Relaxed structures from a DFT study of Co on Ru's site at the prismatic ⟨a⟩ edge dislocation in Ru (P63/mmc)

They can include metastable forms and reference structures, such as a clean host or a free molecule. Learned potentials proposed many of the starting structures, and made any amorphous part.

The defect in the dipole's cell (CoRu647), relaxed in PBEsol with the first 418 atoms held:
648
Lattice="36.5623 0 0 1.2785 27.9945 0 0 0 8.4954" pbc="T T T"
Ru 21.99 1.262 0.001
Ru 30.333 1.317 0.001
Ru 19.19 1.385 0.001
Ru 33.139 1.44 0.001
Ru 16.396 1.511 0.001
Ru 13.59 1.647 0.001
Ru 35.95 1.571 0.001
Ru 2.203 1.706 0.001
Ru 5.069 1.844 0.001
Ru 10.767 1.772 0.001
Ru 7.897 1.909 0.001
Ru 26.142 3.534 0.001
Ru 20.654 3.629 0.001
Ru 23.401 3.554 0.001
Ru 28.887 3.576 0.001
Ru 17.89 3.741 0.001
Ru 31.65 3.666 0.001
Ru 34.426 3.784 0.001
Ru 0.657 3.914 0.001
Ru 15.121 3.865 0.001
Ru 12.313 3.998 0.001
Ru 3.474 4.056 0.001
Ru 9.509 4.143 0.001
Ru 6.395 4.243 0.001
Ru 22.066 5.915 0.001
Ru 24.777 5.869 0.001
Ru 27.488 5.876 0.001
Ru 30.207 5.932 0.001
Ru 19.352 6 0.001
Ru 32.933 6.026 0.001
Ru 16.627 6.112 0.001
Ru 35.669 6.143 0.001
Ru 13.882 6.231 0.001
Ru 1.887 6.271 0.001
Ru 4.671 6.44 0
Ru 8.126 6.424 0.002
Ru 11.076 6.373 0.001
Ru 23.445 8.224 0.001
Ru 26.122 8.202 0.002
Ru 28.802 8.229 0.001
Ru 20.774 8.295 0.001
Ru 31.477 8.304 0.001
Ru 18.115 8.397 0.001
Ru 34.137 8.417 0.001
Ru 15.479 8.521 0.001
Ru 36.764 8.554 0.001
Ru 2.775 8.739 0.001
Ru 12.884 8.674 0.001
Ru 5.314 8.927 0
Ru 10.343 8.872 0.001
Ru 7.816 8.973 0
Ru 19.509 10.702 0.001
Ru 16.89 10.828 0.001
Ru 1.378 11.002 0.001
Ru 14.286 10.968 0.001
Ru 11.699 11.111 0
Ru 3.963 11.15 0
Ru 9.12 11.232 0
Ru 6.54 11.268 0
Ru 18.256 13.143 0.001
Ru 15.657 13.281 0.001
Ru 2.6 13.446 0.001
Ru 13.059 13.422 0.001
Ru 10.453 13.534 0
Ru 5.211 13.555 0
Ru 7.834 13.588 0
Ru 17.01 15.596 0.001
Ru 14.404 15.726 0.001
Ru 3.868 15.844 0.001
Ru 11.784 15.834 0.001
Ru 6.508 15.903 0
Ru 9.151 15.898 0
Ru 15.769 18.034 0.001
Ru 13.133 18.141 0.001
Ru 5.159 18.216 0.001
Ru 7.822 18.243 0
Ru 10.483 18.217 0.001
Ru 17.189 20.329 0.001
Ru 14.523 20.439 0.001
Ru 3.776 20.514 0.001
Ru 11.845 20.524 0.001
Ru 6.469 20.566 0.001
Ru 9.158 20.57 0.001
Ru 15.982 22.708 0.001
Ru 2.343 22.786 0.001
Ru 13.249 22.813 0.001
Ru 5.077 22.868 0.001
Ru 7.804 22.904 0.001
Ru 10.526 22.884 0.001
Ru 17.467 24.945 0.001
Ru 37.432 25.022 0.001
Ru 3.651 25.136 0.001
Ru 14.694 25.067 0.001
Ru 6.417 25.216 0.001
Ru 9.171 25.229 0.001
Ru 11.925 25.176 0.001
Ru 18.981 27.157 0.001
Ru 35.924 27.229 0.001
Ru 16.175 27.292 0.001
Ru 2.173 27.36 0.001
Ru 13.38 27.418 0.001
Ru 4.981 27.483 0.001
Ru 10.567 27.534 0.001
Ru 7.786 27.562 0.001
Ru 20.559 0.578 2.125
Ru 17.763 0.703 2.125
Ru 14.957 0.839 2.125
Ru 34.579 0.771 2.125
Ru 0.827 0.902 2.125
Ru 3.659 1.037 2.125
Ru 12.157 0.965 2.125
Ru 6.496 1.134 2.125
Ru 9.307 1.102 2.125
Ru 22.014 2.82 2.125
Ru 24.768 2.768 2.125
Ru 27.522 2.782 2.125
Ru 19.245 2.928 2.125
Ru 30.288 2.863 2.125
Ru 16.472 3.05 2.125
Ru 33.07 2.978 2.125
Ru 35.86 3.106 2.125
Ru 2.108 3.243 2.125
Ru 13.678 3.187 2.125
Ru 10.872 3.315 2.124
Ru 4.968 3.399 2.125
Ru 7.934 3.515 2.124
Ru 23.413 5.112 2.125
Ru 26.134 5.093 2.125
Ru 28.861 5.13 2.125
Ru 20.689 5.183 2.125
Ru 31.595 5.213 2.125
Ru 17.957 5.288 2.125
Ru 34.339 5.323 2.125
Ru 0.541 5.446 2.125
Ru 15.217 5.404 2.125
Ru 12.43 5.527 2.125
Ru 3.346 5.568 2.125
Ru 6.318 5.638 2.125
Ru 9.603 5.611 2.124
Ru 24.779 7.427 2.125
Ru 27.469 7.432 2.125
Ru 22.092 7.472 2.125
Ru 30.161 7.484 2.125
Ru 19.414 7.556 2.125
Ru 32.845 7.577 2.125
Ru 16.748 7.666 2.125
Ru 35.508 7.695 2.125
Ru 1.57 7.84 2.125
Ru 14.112 7.795 2.125
Ru 4.108 8.04 2.125
Ru 6.596 8.019 2.122
Ru 11.534 7.96 2.124
Ru 9.025 8.075 2.125
Ru 20.803 9.855 2.125
Ru 18.169 9.961 2.125
Ru 15.552 10.085 2.125
Ru 36.681 10.11 2.125
Ru 12.957 10.219 2.124
Ru 2.706 10.267 2.124
Ru 5.28 10.43 2.124
Ru 10.38 10.374 2.124
Ru 7.823 10.495 2.124
Ru 19.533 12.269 2.125
Ru 16.926 12.399 2.125
Ru 14.328 12.541 2.125
Ru 1.331 12.571 2.125
Ru 3.927 12.704 2.124
Ru 11.735 12.678 2.124
Ru 6.529 12.803 2.124
Ru 9.135 12.777 2.124
Ru 18.28 14.714 2.125
Ru 15.679 14.852 2.125
Ru 2.579 14.997 2.124
Ru 13.073 14.981 2.124
Ru 5.198 15.096 2.124
Ru 7.83 15.126 2.124
Ru 10.457 15.081 2.124
Ru 17.046 17.167 2.125
Ru 14.427 17.294 2.125
Ru 3.847 17.399 2.124
Ru 11.796 17.395 2.124
Ru 6.497 17.454 2.124
Ru 9.149 17.451 2.124
Ru 15.822 19.598 2.125
Ru 13.163 19.7 2.124
Ru 5.136 19.769 2.124
Ru 7.815 19.795 2.124
Ru 10.493 19.772 2.124
Ru 17.312 21.883 2.125
Ru 14.585 21.995 2.125
Ru 3.73 22.066 2.125
Ru 6.45 22.121 2.124
Ru 9.16 22.127 2.124
Ru 11.872 22.081 2.124
Ru 18.818 24.131 2.125
Ru 2.289 24.333 2.125
Ru 16.049 24.255 2.125
Ru 5.052 24.422 2.124
Ru 10.537 24.442 2.125
Ru 13.284 24.367 2.125
Ru 7.796 24.463 2.124
Ru 20.35 26.348 2.125
Ru 17.544 26.485 2.125
Ru 14.748 26.611 2.125
Ru 37.363 26.559 2.125
Ru 3.606 26.682 2.125
Ru 11.949 26.733 2.125
Ru 6.4 26.777 2.125
Ru 9.174 26.795 2.124
Ru 21.99 1.262 4.249
Ru 30.333 1.317 4.249
Ru 19.19 1.385 4.249
Ru 33.139 1.44 4.249
Ru 16.396 1.511 4.249
Ru 13.59 1.647 4.249
Ru 35.95 1.571 4.249
Ru 2.203 1.706 4.249
Ru 5.069 1.844 4.248
Ru 10.767 1.772 4.249
Ru 7.897 1.909 4.248
Ru 26.142 3.534 4.249
Ru 20.654 3.629 4.249
Ru 23.401 3.554 4.249
Ru 28.887 3.576 4.249
Ru 17.89 3.741 4.249
Ru 31.65 3.666 4.249
Ru 34.426 3.784 4.249
Ru 0.657 3.914 4.249
Ru 15.121 3.864 4.249
Ru 12.313 3.998 4.249
Ru 3.474 4.056 4.248
Ru 9.509 4.143 4.249
Ru 6.395 4.243 4.249
Ru 22.066 5.915 4.249
Ru 24.777 5.869 4.249
Ru 27.488 5.876 4.249
Ru 30.207 5.932 4.249
Ru 19.352 6 4.249
Ru 32.933 6.026 4.249
Ru 16.627 6.112 4.249
Ru 35.669 6.143 4.249
Ru 13.882 6.231 4.248
Ru 1.887 6.271 4.248
Ru 4.671 6.439 4.248
Ru 8.126 6.424 4.25
Ru 11.076 6.373 4.249
Ru 23.445 8.224 4.249
Ru 26.122 8.202 4.249
Ru 28.802 8.229 4.249
Ru 20.774 8.295 4.249
Ru 31.477 8.304 4.249
Ru 18.115 8.397 4.249
Ru 34.137 8.417 4.249
Ru 15.479 8.521 4.249
Ru 36.764 8.554 4.249
Ru 2.775 8.739 4.248
Ru 12.884 8.674 4.248
Ru 5.314 8.927 4.248
Ru 10.343 8.872 4.249
Ru 7.816 8.973 4.247
Ru 19.509 10.702 4.249
Ru 16.89 10.828 4.249
Ru 1.378 11.002 4.248
Ru 14.286 10.968 4.249
Ru 11.699 11.111 4.248
Ru 3.963 11.15 4.248
Ru 9.12 11.232 4.248
Ru 6.54 11.268 4.248
Ru 18.256 13.143 4.249
Ru 15.657 13.281 4.249
Ru 2.6 13.446 4.248
Ru 13.059 13.422 4.248
Ru 10.453 13.534 4.248
Ru 5.211 13.555 4.248
Ru 7.834 13.588 4.248
Ru 17.01 15.596 4.249
Ru 14.404 15.726 4.248
Ru 3.868 15.844 4.248
Ru 11.784 15.834 4.248
Ru 6.508 15.903 4.248
Ru 9.151 15.898 4.248
Ru 15.769 18.034 4.249
Ru 13.133 18.141 4.248
Ru 5.159 18.216 4.248
Ru 7.822 18.243 4.248
Ru 10.483 18.217 4.248
Ru 17.189 20.329 4.249
Ru 14.523 20.439 4.248
Ru 3.776 20.514 4.248
Ru 11.845 20.524 4.248
Ru 6.469 20.566 4.248
Ru 9.158 20.57 4.248
Ru 15.982 22.708 4.249
Ru 2.343 22.786 4.249
Ru 13.249 22.813 4.248
Ru 5.077 22.868 4.248
Ru 7.804 22.904 4.248
Ru 10.526 22.884 4.248
Ru 17.467 24.945 4.249
Ru 37.432 25.022 4.249
Ru 3.651 25.136 4.249
Ru 14.694 25.067 4.249
Ru 6.417 25.216 4.248
Ru 9.171 25.229 4.248
Ru 11.925 25.176 4.248
Ru 18.981 27.157 4.249
Ru 35.924 27.229 4.249
Ru 16.175 27.292 4.249
Ru 2.173 27.36 4.249
Ru 13.38 27.418 4.249
Ru 4.981 27.483 4.249
Ru 10.567 27.534 4.248
Ru 7.786 27.562 4.248
Ru 20.559 0.578 6.373
Ru 17.763 0.703 6.373
Ru 14.957 0.839 6.372
Ru 34.579 0.771 6.373
Ru 0.827 0.902 6.372
Ru 3.659 1.037 6.372
Ru 12.157 0.965 6.373
Ru 6.496 1.134 6.372
Ru 9.307 1.102 6.372
Ru 22.014 2.82 6.373
Ru 24.768 2.768 6.373
Ru 27.522 2.782 6.373
Ru 19.245 2.928 6.373
Ru 30.288 2.863 6.373
Ru 16.472 3.05 6.373
Ru 33.07 2.978 6.373
Ru 35.86 3.106 6.372
Ru 2.108 3.243 6.372
Ru 13.678 3.187 6.373
Ru 10.872 3.315 6.372
Ru 4.968 3.399 6.372
Ru 7.934 3.515 6.372
Ru 23.413 5.112 6.373
Ru 26.134 5.093 6.373
Ru 28.861 5.13 6.373
Ru 20.689 5.183 6.373
Ru 31.595 5.213 6.373
Ru 17.957 5.288 6.373
Ru 34.339 5.323 6.372
Ru 0.541 5.446 6.372
Ru 15.217 5.404 6.373
Ru 12.43 5.527 6.373
Ru 3.346 5.568 6.373
Ru 6.318 5.638 6.373
Ru 9.602 5.611 6.372
Ru 24.779 7.427 6.373
Ru 27.469 7.432 6.373
Ru 22.092 7.472 6.373
Ru 30.161 7.484 6.373
Ru 19.414 7.556 6.373
Ru 32.845 7.577 6.372
Ru 16.748 7.666 6.373
Ru 35.508 7.695 6.373
Ru 1.57 7.84 6.373
Ru 14.112 7.795 6.372
Ru 4.108 8.04 6.372
Ru 6.596 8.019 6.37
Ru 11.534 7.96 6.372
Ru 9.025 8.075 6.372
Ru 20.803 9.855 6.373
Ru 18.169 9.961 6.373
Ru 15.552 10.085 6.372
Ru 36.681 10.11 6.372
Ru 12.957 10.219 6.372
Ru 2.706 10.267 6.372
Ru 5.28 10.43 6.371
Ru 10.38 10.374 6.372
Ru 7.823 10.495 6.371
Ru 19.533 12.269 6.373
Ru 16.926 12.399 6.372
Ru 14.328 12.541 6.372
Ru 1.331 12.571 6.372
Ru 3.927 12.704 6.372
Ru 11.735 12.678 6.372
Ru 6.529 12.803 6.371
Ru 9.135 12.777 6.371
Ru 18.28 14.714 6.372
Ru 15.679 14.852 6.372
Ru 2.579 14.997 6.372
Ru 13.073 14.981 6.372
Ru 5.198 15.096 6.371
Ru 7.83 15.126 6.372
Ru 10.457 15.081 6.371
Ru 17.046 17.167 6.372
Ru 14.427 17.294 6.372
Ru 3.847 17.399 6.372
Ru 11.796 17.395 6.372
Ru 6.497 17.454 6.372
Ru 9.149 17.451 6.372
Ru 15.822 19.598 6.372
Ru 13.163 19.7 6.372
Ru 5.136 19.769 6.372
Ru 7.815 19.795 6.372
Ru 10.493 19.772 6.372
Ru 17.312 21.883 6.372
Ru 14.585 21.995 6.372
Ru 3.73 22.066 6.372
Ru 6.45 22.121 6.372
Ru 9.16 22.127 6.372
Ru 11.872 22.081 6.372
Ru 18.818 24.131 6.372
Ru 2.289 24.333 6.372
Ru 16.049 24.255 6.372
Ru 5.052 24.422 6.372
Ru 10.537 24.442 6.372
Ru 13.284 24.367 6.372
Ru 7.796 24.463 6.372
Ru 20.35 26.348 6.372
Ru 17.544 26.485 6.372
Ru 14.748 26.611 6.372
Ru 37.363 26.559 6.372
Ru 3.606 26.682 6.372
Ru 11.949 26.733 6.372
Ru 6.4 26.777 6.372
Ru 9.174 26.795 6.372
Ru 24.765 1.202 0.001
Ru 27.539 1.22 0.001
Ru 24.788 10.546 0.001
Ru 27.44 10.544 0.001
Ru 22.142 10.603 0.001
Ru 30.09 10.599 0.002
Ru 32.725 10.704 0.001
Ru 35.343 10.843 0.001
Ru 23.48 12.918 0.002
Ru 26.107 12.874 0.002
Ru 28.74 12.899 0.001
Ru 20.864 13.018 0.002
Ru 31.358 13.004 0.002
Ru 33.964 13.14 0.002
Ru 36.563 13.297 0.001
Ru 24.805 15.224 0.001
Ru 27.411 15.194 0.003
Ru 22.205 15.322 0.001
Ru 30.01 15.294 0.002
Ru 32.606 15.428 0
Ru 19.611 15.456 0.001
Ru 35.2 15.591 0.001
Ru 1.245 15.733 0.001
Ru 23.568 17.629 0.002
Ru 28.661 17.576 0.012
Ru 31.23 17.727 0
Ru 20.988 17.778 0.002
Ru 18.389 17.911 0.001
Ru 33.814 17.889 0.001
Ru 36.427 18.026 0.001
Ru 2.503 18.141 0.001
Ru 24.935 19.916 0.002
Ru 29.819 19.931 0.002
Ru 22.42 20.041 0.006
Ru 19.833 20.201 0.001
Ru 32.355 20.158 0.007
Ru 34.983 20.303 0.003
Ru 1.088 20.422 0.002
Ru 24.335 22.38 -0.001
Ru 30.578 22.413 0.004
Ru 21.507 22.469 0.001
Ru 18.722 22.59 0.001
Ru 33.391 22.55 0.003
Ru 36.157 22.676 0.001
Ru 25.995 24.486 0.002
Ru 28.96 24.589 -0.001
Ru 23.068 24.681 0.001
Ru 31.816 24.745 0.006
Ru 20.259 24.809 0.001
Ru 34.637 24.891 0.001
Ru 24.63 26.896 0.001
Ru 27.442 26.862 0.001
Ru 21.781 27.03 0.001
Ru 30.278 26.957 0.002
Ru 33.107 27.092 0.002
Ru 27.372 19.974 0.077
Ru 26.152 0.434 2.125
Ru 23.371 0.463 2.125
Ru 28.956 0.513 2.125
Ru 31.763 0.635 2.125
Ru 23.454 9.781 2.125
Ru 26.115 9.755 2.125
Ru 28.779 9.782 2.125
Ru 31.433 9.859 2.125
Ru 34.069 9.975 2.125
Ru 24.786 12.1 2.125
Ru 27.431 12.096 2.126
Ru 22.153 12.165 2.125
Ru 30.069 12.155 2.125
Ru 32.692 12.264 2.125
Ru 35.299 12.41 2.125
Ru 26.108 14.419 2.126
Ru 28.729 14.437 2.126
Ru 23.488 14.465 2.125
Ru 20.88 14.578 2.125
Ru 31.333 14.563 2.125
Ru 33.934 14.703 2.125
Ru 36.534 14.86 2.125
Ru 27.415 16.733 2.126
Ru 24.83 16.773 2.125
Ru 29.972 16.847 2.126
Ru 22.249 16.89 2.125
Ru 19.656 17.03 2.125
Ru 32.557 16.999 2.125
Ru 35.153 17.159 2.125
Ru 1.209 17.295 2.125
Ru 26.173 19.011 2.126
Co 28.639 19.025 2.125
Ru 23.621 19.132 2.125
Ru 21.065 19.323 2.125
Ru 31.116 19.257 2.125
Ru 33.715 19.443 2.125
Ru 18.464 19.475 2.125
Ru 36.356 19.582 2.125
Ru 2.457 19.695 2.125
Ru 29.242 21.49 2.126
Ru 22.861 21.627 2.124
Ru 25.796 21.558 2.126
Ru 32.038 21.722 2.125
Ru 20.056 21.764 2.125
Ru 34.825 21.854 2.125
Ru 1.002 21.973 2.125
Ru 27.532 23.749 2.124
Ru 24.429 23.853 2.124
Ru 30.431 23.914 2.125
Ru 21.626 23.999 2.124
Ru 33.276 24.08 2.125
Ru 36.07 24.214 2.125
Ru 26.04 26.087 2.125
Ru 28.87 26.147 2.125
Ru 23.172 26.224 2.125
Ru 31.728 26.285 2.125
Ru 34.549 26.426 2.125
Ru 24.765 1.202 4.249
Ru 27.539 1.22 4.249
Ru 24.788 10.546 4.249
Ru 27.44 10.544 4.249
Ru 22.142 10.603 4.249
Ru 30.09 10.599 4.249
Ru 32.725 10.704 4.249
Ru 35.343 10.843 4.249
Ru 23.48 12.918 4.249
Ru 26.107 12.874 4.248
Ru 20.864 13.018 4.249
Ru 31.358 13.004 4.248
Ru 33.964 13.139 4.248
Ru 36.562 13.298 4.249
Ru 24.805 15.224 4.25
Ru 27.411 15.194 4.249
Ru 22.205 15.321 4.249
Ru 30.01 15.293 4.249
Ru 19.611 15.456 4.249
Ru 35.2 15.591 4.249
Ru 1.246 15.733 4.248
Ru 23.567 17.629 4.25
Ru 28.661 17.577 4.241
Ru 20.988 17.778 4.249
Ru 18.389 17.911 4.249
Ru 33.814 17.889 4.249
Ru 36.427 18.026 4.248
Ru 2.503 18.141 4.248
Ru 24.935 19.914 4.247
Ru 29.819 19.93 4.248
Ru 22.421 20.041 4.245
Ru 27.371 19.976 4.178
Ru 19.833 20.201 4.249
Ru 32.355 20.158 4.244
Ru 34.983 20.303 4.247
Ru 1.088 20.422 4.249
Ru 30.578 22.413 4.246
Ru 21.507 22.469 4.248
Ru 33.391 22.55 4.248
Ru 18.722 22.59 4.249
Ru 36.157 22.676 4.249
Ru 25.995 24.486 4.249
Ru 23.068 24.682 4.249
Ru 31.816 24.745 4.245
Ru 20.259 24.809 4.248
Ru 34.637 24.891 4.249
Ru 24.63 26.896 4.249
Ru 27.442 26.862 4.249
Ru 21.781 27.03 4.249
Ru 30.278 26.958 4.249
Ru 33.107 27.092 4.248
Ru 28.74 12.899 4.25
Ru 32.606 15.428 4.25
Ru 26.126 17.502 4.254
Ru 31.231 17.727 4.251
Ru 24.332 22.381 4.251
Ru 27.599 22.362 4.254
Ru 28.961 24.59 4.25
Ru 26.152 0.435 6.373
Ru 23.371 0.463 6.373
Ru 28.957 0.513 6.373
Ru 31.764 0.636 6.373
Ru 23.454 9.781 6.373
Ru 26.115 9.755 6.373
Ru 28.779 9.782 6.373
Ru 31.433 9.858 6.373
Ru 34.069 9.975 6.373
Ru 24.786 12.1 6.373
Ru 27.429 12.095 6.373
Ru 22.153 12.165 6.373
Ru 30.07 12.154 6.373
Ru 32.692 12.265 6.373
Ru 35.299 12.41 6.372
Ru 26.106 14.411 6.373
Ru 28.728 14.442 6.373
Ru 23.487 14.465 6.373
Ru 20.88 14.577 6.373
Ru 31.336 14.554 6.373
Ru 33.937 14.702 6.373
Ru 36.534 14.86 6.373
Ru 27.405 16.728 6.373
Ru 24.826 16.771 6.373
Ru 29.971 16.847 6.373
Ru 22.246 16.89 6.373
Ru 19.655 17.03 6.373
Ru 32.558 16.996 6.373
Ru 35.155 17.158 6.373
Ru 1.21 17.295 6.372
Ru 26.144 19.035 6.375
Ru 23.61 19.132 6.373
Ru 28.617 19.067 6.373
Ru 21.065 19.326 6.373
Ru 31.156 19.265 6.373
Ru 33.727 19.447 6.373
Ru 18.464 19.474 6.373
Ru 36.358 19.583 6.373
Ru 2.458 19.695 6.372
Ru 29.268 21.548 6.374
Ru 22.858 21.625 6.372
Ru 25.807 21.57 6.365
Ru 32.046 21.726 6.373
Ru 20.056 21.765 6.373
Ru 34.828 21.855 6.373
Ru 1.003 21.973 6.372
Ru 27.531 23.757 6.372
Ru 24.428 23.855 6.372
Ru 30.456 23.933 6.373
Ru 21.626 23.999 6.372
Ru 33.276 24.083 6.373
Ru 36.072 24.215 6.373
Ru 26.038 26.089 6.373
Ru 23.171 26.224 6.372
Ru 28.87 26.151 6.373
Ru 31.731 26.286 6.373
Ru 34.549 26.426 6.373
Ru 26.126 17.501 8.493
Ru 27.597 22.36 8.49
